Relaxed structures from a DFT study of these cases:
- HfCl4 adsorbed on a full inhibitor layer of butylamine (bound by BuNH2 → C4H10N* + ½ H2; 2.5 per nm²) on bare Ru(0001)
- the reaction HfCl4 → HfCl3* + Cl* at a full inhibitor layer of butylamine (bound by BuNH2 → C4H10N* + ½ H2; 2.5 per nm²) on bare Ru(0001)
- the reaction [C4H9N]H* + HfCl4 → [C4H9N]HfCl3* + HCl at a full inhibitor layer of butylamine (bound by BuNH2 → C4H10N* + ½ H2; 2.5 per nm²) on bare Ru(0001)
- HfCl4 adsorbed on a full inhibitor layer of butylamine (bound by BuNH2 → C4H10N* + ½ H2; 2.5 per nm²), less one molecule per cell, on bare Ru(0001)
- the reaction HfCl4 → HfCl3* + Cl* at a full inhibitor layer of butylamine (bound by BuNH2 → C4H10N* + ½ H2; 2.5 per nm²), less one molecule per cell, on bare Ru(0001)

They can include metastable forms and reference structures, such as a clean host or a free molecule. Learned potentials proposed many of the starting structures, and made any amorphous part.

A slab (C16H40N4Ru100), relaxed in r2SCAN+rVV10 with the first 50 atoms held:
160
Lattice="13.485 0 0 -6.7425 11.6784 0 0 0 25" pbc="T T F"
Ru 0 1.557 6
Ru 2.697 1.557 6
Ru 5.394 1.557 6
Ru 8.091 1.557 6
Ru 10.788 1.557 6
Ru -1.349 3.893 6
Ru 1.348 3.893 6
Ru 4.045 3.893 6
Ru 6.742 3.893 6
Ru 9.439 3.893 6
Ru -2.697 6.229 6
Ru 0 6.229 6
Ru 2.697 6.229 6
Ru 5.394 6.229 6
Ru 8.091 6.229 6
Ru -4.046 8.564 6
Ru -1.349 8.564 6
Ru 1.348 8.564 6
Ru 4.045 8.564 6
Ru 6.742 8.564 6
Ru -5.394 10.9 6
Ru -2.697 10.9 6
Ru 0 10.9 6
Ru 2.697 10.9 6
Ru 5.394 10.9 6
Ru 1.348 0.779 8.126
Ru 4.045 0.779 8.126
Ru 6.742 0.779 8.126
Ru 9.439 0.779 8.126
Ru 12.136 0.779 8.126
Ru 0 3.114 8.126
Ru 2.697 3.114 8.126
Ru 5.394 3.114 8.126
Ru 8.091 3.114 8.126
Ru 10.788 3.114 8.126
Ru -1.349 5.45 8.126
Ru 1.348 5.45 8.126
Ru 4.045 5.45 8.126
Ru 6.742 5.45 8.126
Ru 9.439 5.45 8.126
Ru -2.697 7.786 8.126
Ru 0 7.786 8.126
Ru 2.697 7.786 8.126
Ru 5.394 7.786 8.126
Ru 8.091 7.786 8.126
Ru -4.046 10.121 8.126
Ru -1.349 10.121 8.126
Ru 1.348 10.121 8.126
Ru 4.045 10.121 8.126
Ru 6.742 10.121 8.126
Ru 10.787 1.551 10.243
Ru -1.345 3.891 10.237
Ru 6.748 3.901 10.231
Ru 5.395 6.23 10.243
Ru 8.088 6.22 10.248
Ru -4.049 8.565 10.246
Ru 1.356 8.557 10.243
Ru -5.393 10.901 10.248
Ru -2.701 10.902 10.22
Ru -0.007 1.554 10.255
Ru 2.702 1.556 10.256
Ru 5.39 1.551 10.257
Ru 8.092 1.557 10.263
Ru 1.344 3.883 10.252
Ru 4.043 3.897 10.252
Ru 9.436 3.895 10.255
Ru -2.69 6.223 10.253
Ru 0.003 6.219 10.257
Ru 2.694 6.239 10.255
Ru -1.359 8.574 10.253
Ru 4.042 8.565 10.251
Ru 6.745 8.558 10.262
Ru -0.015 10.902 10.257
Ru 2.695 10.898 10.257
Ru 5.393 10.914 10.254
Ru 1.36 0.776 12.337
Ru 4.042 0.783 12.292
Ru 6.74 0.8 12.342
Ru 9.46 0.79 12.291
Ru -0.017 3.135 12.294
Ru 2.731 3.096 12.284
Ru 5.364 3.125 12.283
Ru 8.11 3.103 12.281
Ru 10.801 3.107 12.29
Ru -1.336 5.438 12.294
Ru 4.061 5.423 12.282
Ru 9.463 5.459 12.344
Ru -2.695 7.798 12.279
Ru -0.036 7.751 12.269
Ru 5.406 7.798 12.287
Ru 8.093 7.813 12.293
Ru -4.027 10.1 12.29
Ru 1.331 10.128 12.309
Ru 4.056 10.115 12.294
Ru 6.753 10.086 12.282
Ru 12.129 0.781 12.385
Ru 1.368 5.428 12.359
Ru 6.753 5.438 12.379
Ru 2.723 7.79 12.367
Ru -1.318 10.1 12.373
C -0.413 9.991 14.338
H 0.73 9.968 14.258
C 12.28 0.56 14.546
N 1.25 0.71 14.517
N 6.799 0.714 14.524
C 6.927 5.382 14.542
N 1.577 5.514 14.543
N 9.378 5.604 14.52
C 2.637 7.728 14.532
H -0.516 7.844 14.637
H 5.474 8.046 14.62
H 7.791 0.645 14.745
H 10.869 2.96 14.672
H 7.723 3.364 14.703
H 8.059 7.219 14.678
H 1.608 8.058 14.702
H 5.7 11.154 14.677
H 10.149 0.503 14.832
H 2.077 1.198 14.849
H 5.97 3.497 14.769
H 1.644 4.545 14.841
H 3.631 5.795 14.768
H -3.306 6.16 14.809
H -2.869 8.631 14.813
H 3.519 9.672 14.815
H -5.383 11.405 14.763
H 6.471 1.601 14.89
H -0.001 2.328 14.894
H 9.52 4.668 14.891
H 0.694 5.878 14.895
H 6.027 5.896 14.892
C 8.116 6.179 15.037
C 0.017 1.252 15.118
C 6.898 3.973 15.129
C 2.705 6.313 15.071
C -0.675 11.268 15.126
H -1.739 11.52 15.102
C -0.74 8.767 15.203
C 3.518 8.695 15.327
C 11.028 0.91 15.359
C 10.816 2.394 15.619
C 4.949 8.252 15.569
C -2.185 8.68 15.673
H 9.839 2.581 16.074
H 8.163 6.23 16.139
H -0.076 8.756 16.084
H 5.526 9.03 16.076
H 0.064 1.141 16.219
H 2.678 6.299 16.177
H 4.999 7.345 16.178
H -0.373 11.151 16.183
H 11.061 0.389 16.33
H 11.581 2.81 16.281
H -2.337 7.797 16.301
H 3.05 8.883 16.31
H -2.474 9.554 16.263
C 6.943 3.884 16.657
H 6.8 2.856 17.003
H 7.897 4.23 17.063
H 6.154 4.498 17.1

A slab (C16Cl4H40HfN4Ru100), relaxed in r2SCAN+rVV10 with the first 50 atoms held:
165
Lattice="13.485 0 0 -6.7425 11.6784 0 0 0 27.5" pbc="T T F"
Ru 0 1.557 6
Ru 2.697 1.557 6
Ru 5.394 1.557 6
Ru 8.091 1.557 6
Ru 10.788 1.557 6
Ru -1.349 3.893 6
Ru 1.348 3.893 6
Ru 4.045 3.893 6
Ru 6.742 3.893 6
Ru 9.439 3.893 6
Ru -2.697 6.229 6
Ru 0 6.229 6
Ru 2.697 6.229 6
Ru 5.394 6.229 6
Ru 8.091 6.229 6
Ru -4.046 8.564 6
Ru -1.349 8.564 6
Ru 1.348 8.564 6
Ru 4.045 8.564 6
Ru 6.742 8.564 6
Ru -5.394 10.9 6
Ru -2.697 10.9 6
Ru 0 10.9 6
Ru 2.697 10.9 6
Ru 5.394 10.9 6
Ru 1.348 0.779 8.126
Ru 4.045 0.779 8.126
Ru 6.742 0.779 8.126
Ru 9.439 0.779 8.126
Ru 12.136 0.779 8.126
Ru 0 3.114 8.126
Ru 2.697 3.114 8.126
Ru 5.394 3.114 8.126
Ru 8.091 3.114 8.126
Ru 10.788 3.114 8.126
Ru -1.349 5.45 8.126
Ru 1.348 5.45 8.126
Ru 4.045 5.45 8.126
Ru 6.742 5.45 8.126
Ru 9.439 5.45 8.126
Ru -2.697 7.786 8.126
Ru 0 7.786 8.126
Ru 2.697 7.786 8.126
Ru 5.394 7.786 8.126
Ru 8.091 7.786 8.126
Ru -4.046 10.121 8.126
Ru -1.349 10.121 8.126
Ru 1.348 10.121 8.126
Ru 4.045 10.121 8.126
Ru 6.742 10.121 8.126
Ru 10.79 1.56 10.239
Ru -1.347 3.894 10.245
Ru 1.342 3.878 10.227
Ru -0.009 6.241 10.216
Ru 2.709 6.238 10.226
Ru 1.355 8.548 10.244
Ru 4.031 8.546 10.247
Ru -1.36 8.58 10.241
Ru -2.694 10.902 10.248
Ru 2.698 10.909 10.244
Ru 5.402 10.915 10.239
Ru -0.005 1.558 10.251
Ru 2.691 1.557 10.252
Ru 5.405 1.551 10.257
Ru 8.09 1.562 10.264
Ru 4.043 3.909 10.259
Ru 6.744 3.906 10.25
Ru 9.436 3.898 10.255
Ru -2.694 6.228 10.268
Ru 5.399 6.23 10.274
Ru 8.089 6.217 10.255
Ru -4.044 8.563 10.258
Ru 6.742 8.561 10.262
Ru -5.395 10.904 10.255
Ru -0.008 10.903 10.271
Ru 1.339 5.456 12.234
Ru 4.04 0.788 12.286
Ru 9.45 0.798 12.279
Ru 0.005 3.12 12.298
Ru 2.681 3.112 12.328
Ru 5.394 3.122 12.28
Ru 8.108 3.111 12.29
Ru 10.792 3.089 12.284
Ru 9.462 5.467 12.334
Ru -2.666 7.815 12.278
Ru -0.01 7.772 12.258
Ru 5.402 7.801 12.285
Ru 8.088 7.808 12.295
Ru -4.042 10.092 12.294
Ru 1.359 10.115 12.277
Ru 4.063 10.121 12.25
Ru 6.771 10.099 12.271
Ru 1.321 0.777 12.35
Ru 6.767 0.772 12.354
Ru 12.119 0.774 12.354
Ru -1.309 5.452 12.355
Ru 4.033 5.48 12.366
Ru 6.784 5.463 12.383
Ru 2.646 7.833 12.436
Ru -1.347 10.113 12.383
Cl 4.01 2.296 14.242
H 4.594 9.768 14.228
H 4.862 8.019 14.418
H 2.33 9.669 14.408
C 12.212 0.525 14.505
N 6.82 0.638 14.543
N 1.161 0.785 14.528
C 7.044 5.564 14.544
N 9.473 5.733 14.489
H 8.208 7.402 14.521
C 2.767 8.651 14.524
C -0.972 10.048 14.534
H 10.553 2.8 14.596
H 0.035 9.596 14.578
H 5.728 11.144 14.648
H 7.779 0.36 14.741
H 7.838 3.549 14.75
Hf 1.473 5.092 14.682
H -3.782 9.959 14.685
H 10.086 0.295 14.787
H -0.173 2.356 14.834
H -3.189 6.263 14.759
H 0.352 7.525 14.801
H -1.988 8.175 14.845
C 4.258 8.876 14.8
H -5.447 11.5 14.828
H 1.933 1.325 14.916
H 6.711 1.58 14.911
H 9.575 4.82 14.927
Cl -1.055 5.094 14.928
Cl 3.868 5.523 14.932
H 6.166 6.106 14.899
H 6.106 3.699 14.971
C 8.24 6.382 14.956
C -0.112 1.289 15.078
H 4.908 0.213 15.223
C 7.053 4.186 15.21
C -0.867 11.397 15.216
C 10.931 0.784 15.303
C -1.896 9.144 15.362
N 0.982 7.13 15.508
C 10.602 2.246 15.552
C -3.287 9.699 15.636
C 2.083 8.076 15.772
H 9.629 2.357 16.04
H 8.289 6.534 16.049
H -3.917 8.962 16.139
H -0.081 1.225 16.18
H 11.356 2.735 16.171
C 4.734 9.107 16.238
H 5.763 9.476 16.233
H 11.01 0.293 16.285
H 0.415 7.007 16.346
H -1.423 8.925 16.336
H -3.258 10.596 16.259
H -0.556 11.276 16.271
H 2.802 7.536 16.386
H 1.686 8.896 16.385
Cl 1.617 3.559 16.563
C 7.231 4.185 16.732
H 4.728 8.178 16.811
H 4.113 9.838 16.759
H 8.219 4.532 17.044
H 7.097 3.179 17.14
H 6.484 4.832 17.199

A slab (C16Cl4H40HfN4Ru100), relaxed in r2SCAN+rVV10 with the first 50 atoms held:
165
Lattice="13.485 0 0 -6.7425 11.6784 0 0 0 27.5" pbc="T T F"
Ru 0 1.557 6
Ru 2.697 1.557 6
Ru 5.394 1.557 6
Ru 8.091 1.557 6
Ru 10.788 1.557 6
Ru -1.349 3.893 6
Ru 1.348 3.893 6
Ru 4.045 3.893 6
Ru 6.742 3.893 6
Ru 9.439 3.893 6
Ru -2.697 6.229 6
Ru 0 6.229 6
Ru 2.697 6.229 6
Ru 5.394 6.229 6
Ru 8.091 6.229 6
Ru -4.046 8.564 6
Ru -1.349 8.564 6
Ru 1.348 8.564 6
Ru 4.045 8.564 6
Ru 6.742 8.564 6
Ru -5.394 10.9 6
Ru -2.697 10.9 6
Ru 0 10.9 6
Ru 2.697 10.9 6
Ru 5.394 10.9 6
Ru 1.348 0.779 8.126
Ru 4.045 0.779 8.126
Ru 6.742 0.779 8.126
Ru 9.439 0.779 8.126
Ru 12.136 0.779 8.126
Ru 0 3.114 8.126
Ru 2.697 3.114 8.126
Ru 5.394 3.114 8.126
Ru 8.091 3.114 8.126
Ru 10.788 3.114 8.126
Ru -1.349 5.45 8.126
Ru 1.348 5.45 8.126
Ru 4.045 5.45 8.126
Ru 6.742 5.45 8.126
Ru 9.439 5.45 8.126
Ru -2.697 7.786 8.126
Ru 0 7.786 8.126
Ru 2.697 7.786 8.126
Ru 5.394 7.786 8.126
Ru 8.091 7.786 8.126
Ru -4.046 10.121 8.126
Ru -1.349 10.121 8.126
Ru 1.348 10.121 8.126
Ru 4.045 10.121 8.126
Ru 6.742 10.121 8.126
Ru 2.694 1.547 10.244
Ru 10.793 1.557 10.243
Ru -1.347 3.89 10.247
Ru 1.347 3.879 10.206
Ru 0.009 6.239 10.219
Ru 2.708 6.245 10.243
Ru 4.036 8.548 10.239
Ru -1.346 8.581 10.245
Ru -2.689 10.899 10.248
Ru 2.692 10.91 10.236
Ru 5.398 10.914 10.244
Ru -0.011 1.542 10.251
Ru 5.408 1.547 10.253
Ru 8.095 1.566 10.264
Ru 4.045 3.906 10.257
Ru 6.747 3.907 10.251
Ru 9.436 3.901 10.258
Ru -2.69 6.227 10.253
Ru 5.393 6.229 10.275
Ru 8.09 6.219 10.252
Ru 1.364 8.548 10.269
Ru -4.041 8.562 10.261
Ru 6.743 8.56 10.264
Ru -5.4 10.901 10.253
Ru -0.009 10.899 10.256
Ru 1.348 5.412 12.244
Ru 1.313 0.786 12.338
Ru 4.045 0.787 12.278
Ru 6.776 0.759 12.347
Ru 9.451 0.799 12.279
Ru 0.004 3.14 12.271
Ru 2.688 3.111 12.28
Ru 5.398 3.114 12.277
Ru 8.11 3.105 12.29
Ru 10.79 3.116 12.284
Ru -1.298 5.443 12.303
Ru 9.474 5.476 12.339
Ru -2.701 7.828 12.262
Ru 0.031 7.76 12.317
Ru 5.424 7.797 12.293
Ru 8.095 7.816 12.29
Ru -4.058 10.105 12.29
Ru 1.355 10.134 12.265
Ru 4.042 10.117 12.295
Ru 6.767 10.099 12.277
Ru 12.112 0.812 12.366
Ru 4.054 5.45 12.381
Ru 6.799 5.461 12.387
Ru -1.364 10.13 12.385
Ru 2.743 7.878 12.531
H 3.945 10.002 14.126
Cl 4.004 2.23 14.242
C 3.55 8.92 14.331
H 5.358 7.661 14.391
N 6.865 0.601 14.534
N 1.139 0.913 14.505
C 12.191 0.882 14.529
H 10.757 3.269 14.54
N 9.518 5.717 14.499
Cl -0.82 6.706 14.511
H -3.903 10.649 14.528
C 7.096 5.482 14.553
Hf 1.727 6.129 14.597
H 8.207 7.348 14.584
H -0.333 9.442 14.65
C -1.197 10.115 14.572
H 7.818 0.285 14.696
H -0.009 2.647 14.707
H 7.954 3.486 14.729
H 5.611 11.495 14.708
H -3.152 6.249 14.794
H 1.676 9.867 14.789
H 10.061 0.858 14.863
H 1.981 1.361 14.862
H 6.819 1.55 14.898
H 6.211 3.578 14.897
H 9.627 4.792 14.905
Cl 3.941 5.231 14.918
H 6.202 5.975 14.932
H -2.611 8.516 14.856
H -5.597 11.636 14.851
C -0.058 1.592 15.027
C 8.271 6.321 14.993
C 4.731 8.278 15.075
H 6.337 9.717 15.096
C 7.135 4.087 15.18
C 10.963 1.276 15.342
C 2.445 9.294 15.318
C -0.847 11.423 15.258
H 5 0.346 15.375
C -2.335 9.448 15.361
C 10.789 2.771 15.529
C -3.598 10.272 15.52
H 4.349 7.529 15.771
C 5.682 9.211 15.814
N 1.779 8.089 15.883
H -4.418 9.67 15.92
H -0.015 1.611 16.131
H 9.861 2.999 16.06
H 11.621 3.223 16.074
H 8.322 6.433 16.09
H 0.818 8.314 16.139
H 2.82 9.921 16.144
H -3.464 11.142 16.169
H 11.025 0.811 16.342
H -0.458 11.232 16.275
H -1.974 9.153 16.362
H 5.156 9.97 16.399
H 6.322 8.641 16.494
Cl 1.038 4.842 16.563
C 7.255 4.054 16.707
H 2.231 7.812 16.752
H 7.157 3.033 17.088
H 8.209 4.445 17.068
H 6.457 4.652 17.155

A slab (C16H40N4Ru100), relaxed in r2SCAN+rVV10 with the first 50 atoms held:
160
Lattice="13.485 0 0 -6.7425 11.6784 0 0 0 25" pbc="T T F"
Ru 0 1.557 6
Ru 2.697 1.557 6
Ru 5.394 1.557 6
Ru 8.091 1.557 6
Ru 10.788 1.557 6
Ru -1.349 3.893 6
Ru 1.348 3.893 6
Ru 4.045 3.893 6
Ru 6.742 3.893 6
Ru 9.439 3.893 6
Ru -2.697 6.229 6
Ru 0 6.229 6
Ru 2.697 6.229 6
Ru 5.394 6.229 6
Ru 8.091 6.229 6
Ru -4.046 8.564 6
Ru -1.349 8.564 6
Ru 1.348 8.564 6
Ru 4.045 8.564 6
Ru 6.742 8.564 6
Ru -5.394 10.9 6
Ru -2.697 10.9 6
Ru 0 10.9 6
Ru 2.697 10.9 6
Ru 5.394 10.9 6
Ru 1.348 0.779 8.126
Ru 4.045 0.779 8.126
Ru 6.742 0.779 8.126
Ru 9.439 0.779 8.126
Ru 12.136 0.779 8.126
Ru 0 3.114 8.126
Ru 2.697 3.114 8.126
Ru 5.394 3.114 8.126
Ru 8.091 3.114 8.126
Ru 10.788 3.114 8.126
Ru -1.349 5.45 8.126
Ru 1.348 5.45 8.126
Ru 4.045 5.45 8.126
Ru 6.742 5.45 8.126
Ru 9.439 5.45 8.126
Ru -2.697 7.786 8.126
Ru 0 7.786 8.126
Ru 2.697 7.786 8.126
Ru 5.394 7.786 8.126
Ru 8.091 7.786 8.126
Ru -4.046 10.121 8.126
Ru -1.349 10.121 8.126
Ru 1.348 10.121 8.126
Ru 4.045 10.121 8.126
Ru 6.742 10.121 8.126
Ru 10.788 1.554 10.244
Ru -1.348 3.898 10.248
Ru 6.746 3.899 10.234
Ru 2.696 6.224 10.222
Ru 5.397 6.227 10.232
Ru 1.353 8.555 10.236
Ru 4.045 8.553 10.248
Ru -2.693 10.903 10.24
Ru 2.696 10.913 10.239
Ru -0.008 1.553 10.252
Ru 2.7 1.555 10.259
Ru 5.392 1.555 10.256
Ru 8.095 1.558 10.266
Ru 1.343 3.888 10.251
Ru 4.047 3.895 10.254
Ru 9.435 3.899 10.258
Ru -2.691 6.233 10.258
Ru -0.003 6.231 10.256
Ru 8.089 6.221 10.251
Ru -4.038 8.56 10.255
Ru -1.348 8.566 10.261
Ru 6.746 8.564 10.263
Ru -5.401 10.905 10.253
Ru -0.012 10.898 10.259
Ru 5.392 10.915 10.266
Ru 1.342 0.798 12.343
Ru 4.034 0.807 12.293
Ru 9.439 0.787 12.296
Ru 2.718 3.142 12.293
Ru 5.36 3.137 12.281
Ru 8.103 3.1 12.283
Ru 10.802 3.119 12.289
Ru -0.003 3.158 12.292
Ru -1.327 5.445 12.3
Ru 1.362 5.414 12.289
Ru 4.031 5.425 12.282
Ru -2.686 7.788 12.293
Ru 2.744 7.813 12.307
Ru 5.429 7.79 12.28
Ru 8.102 7.809 12.291
Ru -4.061 10.102 12.291
Ru 1.359 10.146 12.256
Ru 4.048 10.092 12.302
Ru 6.746 10.084 12.29
Ru 6.734 0.778 12.353
Ru 12.121 0.789 12.378
Ru 6.747 5.442 12.383
Ru 9.459 5.458 12.352
Ru 0.052 7.774 12.36
Ru -1.406 10.136 12.378
C 3.033 8.496 14.326
H 3.524 9.514 14.331
C 12.26 0.632 14.541
N 6.537 0.712 14.533
N 1.214 0.922 14.516
N 9.371 5.578 14.531
H 4.858 7.388 14.528
N 0.618 7.78 14.521
C -1.427 10.276 14.548
H 10.692 2.929 14.626
C 6.917 5.39 14.553
H -4.287 9.972 14.606
H 4.461 0.612 14.687
H 7.689 3.363 14.7
H 0.937 6.828 14.691
H 8.074 7.209 14.684
H 1.339 9.743 14.658
H -0.418 9.916 14.746
H 5.759 11.244 14.693
H 10.132 0.445 14.84
H 1.995 1.505 14.807
H -0.126 2.49 14.814
H 5.934 3.519 14.778
H -3.303 6.118 14.82
H 7.372 0.247 14.881
H 6.573 1.67 14.864
H 9.497 4.639 14.901
H 6.026 5.91 14.918
H -2.396 8.388 14.917
H -5.354 11.663 14.866
C 5.332 0.028 15.044
C 8.118 6.17 15.046
C 1.673 8.738 14.96
C -0.053 1.426 15.082
C 6.872 3.979 15.134
C 3.975 7.62 15.15
H -0.228 7.908 15.074
H 3.512 6.644 15.349
C 10.99 0.912 15.351
C -2.35 9.386 15.384
C 10.69 2.385 15.587
C -3.767 9.893 15.579
H 9.706 2.521 16.048
H 8.164 6.22 16.148
H 1.718 8.74 16.062
H -3.775 10.872 16.066
H 5.315 0.081 16.15
H -0.004 1.371 16.187
H 11.435 2.862 16.228
H -4.362 9.207 16.188
H 5.013 9.198 16.196
H 11.063 0.415 16.333
C 4.477 8.274 16.435
H -1.907 9.244 16.386
C 6.924 3.882 16.662
H 6.776 2.853 17.003
H 5.164 7.615 16.972
H 7.882 4.22 17.064
H 6.139 4.498 17.109
H 3.661 8.527 17.117

A slab (C16H40N4Ru100), relaxed in r2SCAN+rVV10 with the first 50 atoms held:
160
Lattice="13.485 0 0 -6.7425 11.6784 0 0 0 25" pbc="T T F"
Ru 0 1.557 6
Ru 2.697 1.557 6
Ru 5.394 1.557 6
Ru 8.091 1.557 6
Ru 10.788 1.557 6
Ru -1.349 3.893 6
Ru 1.348 3.893 6
Ru 4.045 3.893 6
Ru 6.742 3.893 6
Ru 9.439 3.893 6
Ru -2.697 6.229 6
Ru 0 6.229 6
Ru 2.697 6.229 6
Ru 5.394 6.229 6
Ru 8.091 6.229 6
Ru -4.046 8.564 6
Ru -1.349 8.564 6
Ru 1.348 8.564 6
Ru 4.045 8.564 6
Ru 6.742 8.564 6
Ru -5.394 10.9 6
Ru -2.697 10.9 6
Ru 0 10.9 6
Ru 2.697 10.9 6
Ru 5.394 10.9 6
Ru 1.348 0.779 8.126
Ru 4.045 0.779 8.126
Ru 6.742 0.779 8.126
Ru 9.439 0.779 8.126
Ru 12.136 0.779 8.126
Ru 0 3.114 8.126
Ru 2.697 3.114 8.126
Ru 5.394 3.114 8.126
Ru 8.091 3.114 8.126
Ru 10.788 3.114 8.126
Ru -1.349 5.45 8.126
Ru 1.348 5.45 8.126
Ru 4.045 5.45 8.126
Ru 6.742 5.45 8.126
Ru 9.439 5.45 8.126
Ru -2.697 7.786 8.126
Ru 0 7.786 8.126
Ru 2.697 7.786 8.126
Ru 5.394 7.786 8.126
Ru 8.091 7.786 8.126
Ru -4.046 10.121 8.126
Ru -1.349 10.121 8.126
Ru 1.348 10.121 8.126
Ru 4.045 10.121 8.126
Ru 6.742 10.121 8.126
Ru 10.787 1.551 10.243
Ru -1.345 3.892 10.237
Ru 6.747 3.901 10.231
Ru 5.395 6.23 10.243
Ru 8.088 6.22 10.248
Ru -4.049 8.565 10.246
Ru 1.356 8.557 10.243
Ru -5.393 10.901 10.248
Ru -2.701 10.902 10.22
Ru -0.007 1.554 10.255
Ru 2.702 1.556 10.256
Ru 5.39 1.551 10.257
Ru 8.092 1.556 10.264
Ru 1.344 3.884 10.253
Ru 4.043 3.897 10.252
Ru 9.436 3.896 10.255
Ru -2.69 6.223 10.253
Ru 0.003 6.219 10.257
Ru 2.693 6.239 10.255
Ru -1.358 8.574 10.253
Ru 4.042 8.565 10.251
Ru 6.746 8.559 10.262
Ru -0.015 10.902 10.257
Ru 2.695 10.898 10.257
Ru 5.393 10.913 10.254
Ru 1.358 0.776 12.339
Ru 4.041 0.782 12.292
Ru 6.739 0.799 12.343
Ru 9.46 0.79 12.292
Ru -0.016 3.136 12.294
Ru 2.73 3.095 12.284
Ru 5.363 3.124 12.284
Ru 8.109 3.103 12.281
Ru 10.8 3.108 12.29
Ru -1.335 5.437 12.295
Ru 4.061 5.423 12.281
Ru 9.463 5.459 12.344
Ru -2.696 7.799 12.28
Ru -0.036 7.751 12.27
Ru 5.407 7.798 12.286
Ru 8.093 7.813 12.292
Ru -4.027 10.1 12.29
Ru 1.331 10.129 12.308
Ru 4.057 10.115 12.293
Ru 6.753 10.086 12.281
Ru 12.128 0.781 12.383
Ru 1.369 5.428 12.36
Ru 6.752 5.438 12.378
Ru 2.723 7.79 12.366
Ru -1.318 10.1 12.372
C -0.41 9.986 14.334
H 0.734 9.968 14.255
C 12.274 0.565 14.544
N 1.244 0.711 14.516
N 6.793 0.711 14.525
C 6.925 5.381 14.542
N 1.59 5.512 14.544
N 9.378 5.598 14.521
C 2.647 7.728 14.531
H -0.497 7.837 14.627
H 5.483 8.035 14.614
H 7.784 0.648 14.749
H 10.905 2.976 14.674
H 7.713 3.359 14.7
H 8.062 7.214 14.683
H 1.618 8.057 14.704
H 5.694 11.159 14.68
H 10.141 0.52 14.81
H 2.074 1.197 14.848
H 5.959 3.499 14.762
H 1.663 4.543 14.841
H 3.644 5.797 14.764
H -3.306 6.153 14.811
H -2.857 8.602 14.801
H 3.533 9.671 14.808
H -5.392 11.405 14.76
H 6.458 1.596 14.89
H -0.005 2.332 14.894
H 9.519 4.661 14.889
H 0.708 5.872 14.899
H 6.026 5.897 14.89
C 8.116 6.172 15.039
C 0.011 1.255 15.118
C 6.889 3.97 15.125
C 2.718 6.313 15.069
C -0.676 11.261 15.125
H -1.741 11.508 15.103
C -0.73 8.757 15.195
C 11.018 0.918 15.348
C 3.531 8.696 15.322
C 10.814 2.403 15.613
C 4.961 8.251 15.563
C -2.175 8.656 15.662
H 9.825 2.597 16.038
H 8.163 6.219 16.141
H -0.068 8.748 16.077
H 5.543 9.03 16.062
H 0.059 1.144 16.218
H 2.694 6.298 16.175
H 5.01 7.348 16.178
H -0.372 11.142 16.181
H 11.036 0.392 16.318
H 11.562 2.804 16.303
H -2.319 7.771 16.288
H 3.065 8.888 16.304
H -2.475 9.527 16.251
C 6.93 3.878 16.654
H 6.788 2.849 16.997
H 7.883 4.224 17.062
H 6.139 4.49 17.095
